Relaxed structures: I-42d MgGeP2(001) on P4/nmm LaSF(001)

1 cell of MgGeP2(001) on 2 of LaSF(001), with [100] along [110]; the film is strained by −0.6% and −0.6% in the plane and +0.8% along its normal. The learned potential PET-MAD placed the film on the substrate, for up to three pairs of terminations. DFT then relaxed up to 6 Å on each side of the interface, with the rest of the substrate held and the rest of the film rigid, and the same atoms of each slab alone.

The interface (12 F, 7 Ge, 12 La, 7 Mg, 14 P and 12 S atoms), relaxed in r2SCAN+rVV10:
64
Lattice="4.0386 4.0386 0 -4.0386 4.0386 0 0 0 51.84" pbc="T T F"
S -2.017 4.04 6.513
S 2.022 4.04 6.513
La 0.004 2.014 7.408
La 0.004 6.053 7.408
F -4.033 4.034 9.025
F 0.006 4.034 9.025
F -2.017 6.054 9.023
F 2.022 6.054 9.023
La -2.017 4.037 10.629
La 2.022 4.037 10.629
S 0 2.019 11.453
S 0 6.058 11.453
S -2.019 4.039 13.558
S 2.019 4.039 13.558
La 0 2.019 14.381
La 0 6.058 14.381
F 0 0 15.972
F -2.019 2.019 15.972
F 2.019 2.019 15.972
F 0 4.039 15.972
La -2.019 4.039 17.563
La 2.019 4.039 17.563
S 0 2.019 18.385
S 0 6.058 18.385
S -2.019 4.039 20.491
S 2.019 4.039 20.491
La 0.001 2.038 21.313
La -0.008 6.036 21.302
F -2.009 2.041 22.95
F -0.019 4.066 22.877
F -2.04 6.03 22.873
F -3.999 4.022 22.961
La 2.053 3.99 24.331
La -2.187 3.928 24.736
S -0.079 5.777 25.332
S 0.091 2.232 25.429
P -0.572 7.284 26.77
Mg 0.919 3.057 27.724
Ge -2.572 3.299 27.955
P 1.168 5.277 29.102
P 0.936 1.094 29.288
Ge -1.02 1.12 30.538
Mg -0.925 5.232 30.545
P -0.894 3.054 31.855
P 2.934 3.296 31.907
Mg -3.023 3.156 33.209
Ge 1.016 3.156 33.212
P 1.138 1.253 34.544
P 0.893 5.057 34.544
Mg -1.004 1.137 35.876
Ge -1.004 5.177 35.881
P -1.123 3.276 37.214
P -0.883 7.074 37.214
Ge -3.022 3.156 38.55
Mg 1.016 3.156 38.547
P 0.93 1.02 39.913
P 1.125 5.282 39.857
Ge -1.025 1.152 41.174
Mg -0.951 5.136 41.283
P 2.948 3.311 42.536
P -0.97 2.974 42.651
Ge 1.085 2.627 43.682
Mg -3.114 3.484 44.066
P -2.26 5.452 45.333

The strained slab of I-42d MgGeP2(001) alone (7 Ge, 7 Mg and 14 P atoms), relaxed in r2SCAN+rVV10:
28
Lattice="4.0386 4.0386 0 -4.0386 4.0386 0 0 0 32" pbc="T T F"
P -0.798 6.257 6.665
Mg 1.272 3.266 7.78
Ge 0.481 7.078 8.191
P 0.805 1.073 9.196
P 1.171 5.238 9.364
Mg -1.067 5.12 10.553
Ge -0.983 1.136 10.709
P -0.889 3.043 12.007
P 2.926 3.217 11.969
Mg -3.019 3.142 13.326
Ge 1.02 3.143 13.328
P 1.142 1.24 14.66
P 0.896 5.044 14.661
Mg -1 1.123 15.993
Ge -1 5.163 15.998
P -1.119 3.263 17.33
P -0.88 7.061 17.331
Ge -3.019 3.143 18.667
Mg 1.019 3.142 18.664
P 0.934 1.006 20.029
P 1.128 5.269 19.974
Ge -1.022 1.139 21.291
Mg -0.947 5.122 21.4
P 2.951 3.298 22.653
P -0.967 2.961 22.768
Ge 1.088 2.613 23.799
Mg -3.111 3.47 24.183
P -2.256 5.439 25.45
